Relaxed structures: SrH2S2

A second layer was laid on a sheet of SrH2S2, in different stackings. The atoms and the in-plane lattice relaxed, and the threefold axis kept the layers from sliding.

A sheet of SrH2S2, relaxed in HSE06+D3 (VASP):
5
Lattice="4.6542 0 0 -2.3271 4.0306 0 0 0 18.459" pbc="T T F"
H 0 2.687 6.533
S 0 2.687 7.867
Sr 0 0 9.23
S 2.327 1.344 10.592
H 2.327 1.344 11.926

A sheet of SrH2S2, relaxed in rVV10 (Quantum ESPRESSO):
5
Lattice="4.6469 0 0 -2.3235 4.0243 0 0 0 18.459" pbc="T T F"
H 0 2.683 6.505
S 0 2.683 7.854
Sr 0 0 9.23
S 2.323 1.341 10.605
H 2.323 1.341 11.954

A sheet of SrH2S2, relaxed in r2SCAN+D3(BJ) (our DFT code):
5
Lattice="4.6403 0 0 -2.3202 4.0187 0 0 0 18.459" pbc="T T F"
H 0 2.679 6.521
S 0 2.679 7.86
Sr 0 0 9.23
S 2.32 1.34 10.599
H 2.32 1.34 11.938

A sheet of SrH2S2, relaxed in LDA (GPAW):
5
Lattice="4.5517 0 0 -2.2758 3.9418 0 0 0 18.459" pbc="T T F"
H 0 2.628 6.549
S 0 2.628 7.901
Sr 0 0 9.23
S 2.276 1.314 10.558
H 2.276 1.314 11.91

A sheet of SrH2S2, two layers, parallel, H over S, relaxed in HSE06+D3 (VASP):
10
Lattice="4.6489 0 0 -2.3244 4.026 0 0 0 26.8773" pbc="T T F"
H 0 0 7.746
S 0 0 9.081
Sr 2.324 1.342 10.443
S 0 2.684 11.806
H 0 2.684 13.143
H 0 0 13.734
S 0 0 15.071
Sr 2.324 1.342 16.435
S 0 2.684 17.796
H 0 2.684 19.131

A sheet of SrH2S2, two layers, parallel, H over S, relaxed in rVV10 (Quantum ESPRESSO):
10
Lattice="4.6393 0 0 -2.3197 4.0178 0 0 0 26.8773" pbc="T T F"
H 0 0 7.804
S 0 0 9.153
Sr 2.32 1.339 10.529
S 0 2.679 11.913
H 0 2.679 13.266
H 0 0 13.611
S 0 0 14.964
Sr 2.32 1.339 16.348
S 0 2.679 17.725
H 0 2.679 19.073

A sheet of SrH2S2, two layers, parallel, H over S, relaxed in r2SCAN+D3(BJ) (our DFT code):
10
Lattice="4.6302 0 0 -2.3151 4.0099 0 0 0 26.8773" pbc="T T F"
H 0 0 7.801
S 0 0 9.14
Sr 2.315 1.337 10.511
S 0 2.673 11.888
H 0 2.673 13.229
H 0 0 13.648
S 0 0 14.99
Sr 2.315 1.337 16.366
S 0 2.673 17.737
H 0 2.673 19.076

A sheet of SrH2S2, two layers, parallel, H over S, relaxed in LDA (GPAW):
10
Lattice="4.5341 0 0 -2.2671 3.9267 0 0 0 26.8773" pbc="T T F"
H 0 0 7.937
S 0 0 9.289
Sr 2.267 1.309 10.624
S 0 2.618 11.977
H 0 2.618 13.338
H 0 0 13.539
S 0 0 14.9
Sr 2.267 1.309 16.253
S 0 2.618 17.588
H 0 2.618 18.941

A sheet of SrH2S2, two layers, parallel, H over Sr, relaxed in HSE06+D3 (VASP):
10
Lattice="4.6403 0 0 -2.3201 4.0186 0 0 0 26.8773" pbc="T T F"
H 0 0 7.541
S 0 0 8.875
Sr 2.32 1.34 10.241
S 0 2.679 11.615
H 0 2.679 12.95
H 2.32 1.34 13.927
S 2.32 1.34 15.262
Sr 0 2.679 16.637
S 0 0 18.002
H 0 0 19.336

A sheet of SrH2S2, two layers, parallel, H over Sr, relaxed in rVV10 (Quantum ESPRESSO):
10
Lattice="4.6286 0 0 -2.3143 4.0085 0 0 0 26.8773" pbc="T T F"
H 0 0 7.63
S 0 0 8.978
Sr 2.314 1.336 10.359
S 0 2.672 11.754
H 0 2.672 13.105
H 2.314 1.336 13.772
S 2.314 1.336 15.124
Sr 0 2.672 16.519
S 0 0 17.899
H 0 0 19.248

A sheet of SrH2S2, two layers, parallel, H over Sr, relaxed in r2SCAN+D3(BJ) (our DFT code):
10
Lattice="4.6215 0 0 -2.3107 4.0023 0 0 0 26.8773" pbc="T T F"
H 0 0 7.626
S 0 0 8.964
Sr 2.311 1.334 10.339
S 0 2.668 11.725
H 0 2.668 13.064
H 2.311 1.334 13.813
S 2.311 1.334 15.153
Sr 0 2.668 16.538
S 0 0 17.913
H 0 0 19.251

A sheet of SrH2S2, two layers, parallel, H over Sr, relaxed in LDA (GPAW):
10
Lattice="4.5257 0 0 -2.2629 3.9194 0 0 0 26.8773" pbc="T T F"
H 0 0 7.751
S 0 0 9.103
Sr 2.263 1.306 10.44
S 0 2.613 11.804
H 0 2.613 13.161
H 2.263 1.306 13.716
S 2.263 1.306 15.074
Sr 0 2.613 16.437
S 0 0 17.774
H 0 0 19.126

A sheet of SrH2S2, two layers, turned 180°, H over H, relaxed in HSE06+D3 (VASP):
10
Lattice="4.6528 0 0 -2.3264 4.0295 0 0 0 27.5773" pbc="T T F"
H 0 0 7.333
S 0 0 8.667
Sr 2.326 1.343 10.03
S 0 2.686 11.384
H 0 2.686 12.718
H 0 2.686 14.859
S 0 2.686 16.193
Sr 2.326 1.343 17.548
S 0 0 18.91
H 0 0 20.245

A sheet of SrH2S2, two layers, turned 180°, H over H, relaxed in rVV10 (Quantum ESPRESSO):
10
Lattice="4.6523 0 0 -2.3261 4.029 0 0 0 27.5773" pbc="T T F"
H 0 0 7.428
S 0 0 8.777
Sr 2.326 1.343 10.149
S 0 2.686 11.512
H 0 2.686 12.862
H 0 2.686 14.715
S 0 2.686 16.066
Sr 2.326 1.343 17.428
S 0 0 18.8
H 0 0 20.15

A sheet of SrH2S2, two layers, turned 180°, H over H, relaxed in r2SCAN+D3(BJ) (our DFT code):
10
Lattice="4.6412 0 0 -2.3206 4.0194 0 0 0 27.5773" pbc="T T F"
H 0 0 7.334
S 0 0 8.673
Sr 2.321 1.34 10.042
S 0 2.68 11.403
H 0 2.68 12.74
H 0 2.68 14.837
S 0 2.68 16.175
Sr 2.321 1.34 17.535
S 0 0 18.905
H 0 0 20.243

A sheet of SrH2S2, two layers, turned 180°, H over H, relaxed in LDA (GPAW):
10
Lattice="4.5574 0 0 -2.2787 3.9469 0 0 0 27.5773" pbc="T T F"
H 0 0 7.558
S 0 0 8.911
Sr 2.279 1.316 10.236
S 0 2.631 11.553
H 0 2.631 12.909
H 0 2.631 14.668
S 0 2.631 16.024
Sr 2.279 1.316 17.341
S 0 0 18.667
H 0 0 20.019

A sheet of SrH2S2, two layers, turned 180°, H over S, relaxed in HSE06+D3 (VASP):
10
Lattice="4.6417 0 0 -2.3208 4.0198 0 0 0 26.8773" pbc="T T F"
H 0 0 7.64
S 0 0 8.974
Sr 2.321 1.34 10.341
S 0 2.68 11.699
H 0 2.68 13.034
H 0 0 13.828
S 0 0 15.164
Sr 0 2.68 16.548
S 2.321 1.34 17.912
H 2.321 1.34 19.246

A sheet of SrH2S2, two layers, turned 180°, H over S, relaxed in rVV10 (Quantum ESPRESSO):
10
Lattice="4.6339 0 0 -2.3169 4.013 0 0 0 26.8773" pbc="T T F"
H 0 0 7.72
S 0 0 9.069
Sr 2.317 1.338 10.45
S 0 2.675 11.824
H 0 2.675 13.175
H 0 0 13.685
S 0 0 15.038
Sr 0 2.675 16.442
S 2.317 1.338 17.818
H 2.317 1.338 19.167

A sheet of SrH2S2, two layers, turned 180°, H over S, relaxed in r2SCAN+D3(BJ) (our DFT code):
10
Lattice="4.6258 0 0 -2.3129 4.0061 0 0 0 26.8773" pbc="T T F"
H 0 0 7.718
S 0 0 9.056
Sr 2.313 1.335 10.432
S 0 2.671 11.799
H 0 2.671 13.137
H 0 0 13.723
S 0 0 15.064
Sr 0 2.671 16.458
S 2.313 1.335 17.83
H 2.313 1.335 19.169

A sheet of SrH2S2, two layers, turned 180°, H over S, relaxed in LDA (GPAW):
10
Lattice="4.5279 0 0 -2.264 3.9213 0 0 0 26.8773" pbc="T T F"
H 0 0 7.845
S 0 0 9.197
Sr 2.264 1.307 10.538
S 0 2.614 11.879
H 0 2.614 13.236
H 0 0 13.619
S 0 0 14.979
Sr 0 2.614 16.357
S 2.264 1.307 17.692
H 2.264 1.307 19.044
